Relaxed structures: P63/mmc Lu(0001) on C2/c ZrMo2O8(11-1)

10 cells of Lu(0001) on 2 of ZrMo2O8(11-1), with [1-210] along [1-10]; the film is strained by +0.6% and −1.0% in the plane and +0.1% along its normal. The learned potential PET-MAD placed the film on the substrate, for up to three pairs of terminations. DFT then relaxed up to 6 Å on each side of the interface, with the rest of the substrate held and the rest of the film rigid, and the same atoms of each slab alone.

The strained slab of P63/mmc Lu(0001) alone (Lu50), relaxed in r2SCAN+rVV10:
50
Lattice="6.9537 0 0 1.5329 15.1937 0 0 0 24" pbc="T T F"
Lu 1.012 2.194 6.565
Lu 4.49 2.194 6.565
Lu 2.71 5.234 6.574
Lu 6.187 5.232 6.563
Lu 0.931 8.272 6.56
Lu 4.407 8.273 6.566
Lu 2.628 11.31 6.568
Lu 6.104 11.31 6.567
Lu 7.802 14.35 6.564
Lu 4.325 14.35 6.566
Lu 2.746 1.205 9.264
Lu 6.223 1.204 9.264
Lu 0.966 4.243 9.266
Lu 4.444 4.243 9.265
Lu 2.664 7.283 9.265
Lu 6.141 7.282 9.262
Lu 4.362 10.321 9.266
Lu 7.838 10.32 9.264
Lu 2.582 13.36 9.265
Lu 6.059 13.36 9.264
Lu 1.013 2.208 12.001
Lu 4.49 2.208 12.001
Lu 2.711 5.246 12.001
Lu 6.188 5.246 12.001
Lu 0.931 8.285 12.001
Lu 4.408 8.285 12.001
Lu 2.628 11.324 12.001
Lu 6.105 11.324 12.001
Lu 4.326 14.363 12.001
Lu 7.803 14.363 12.001
Lu 2.753 1.176 14.718
Lu 6.23 1.176 14.718
Lu 0.973 4.215 14.718
Lu 4.45 4.215 14.718
Lu 2.671 7.254 14.718
Lu 6.148 7.254 14.718
Lu 4.368 10.292 14.718
Lu 7.845 10.292 14.718
Lu 2.588 13.331 14.718
Lu 6.065 13.331 14.718
Lu 1.015 2.202 17.354
Lu 4.492 2.202 17.354
Lu 2.712 5.241 17.354
Lu 6.189 5.241 17.354
Lu 0.933 8.28 17.354
Lu 4.41 8.28 17.354
Lu 2.63 11.318 17.354
Lu 6.107 11.318 17.354
Lu 4.328 14.357 17.354
Lu 7.804 14.357 17.354
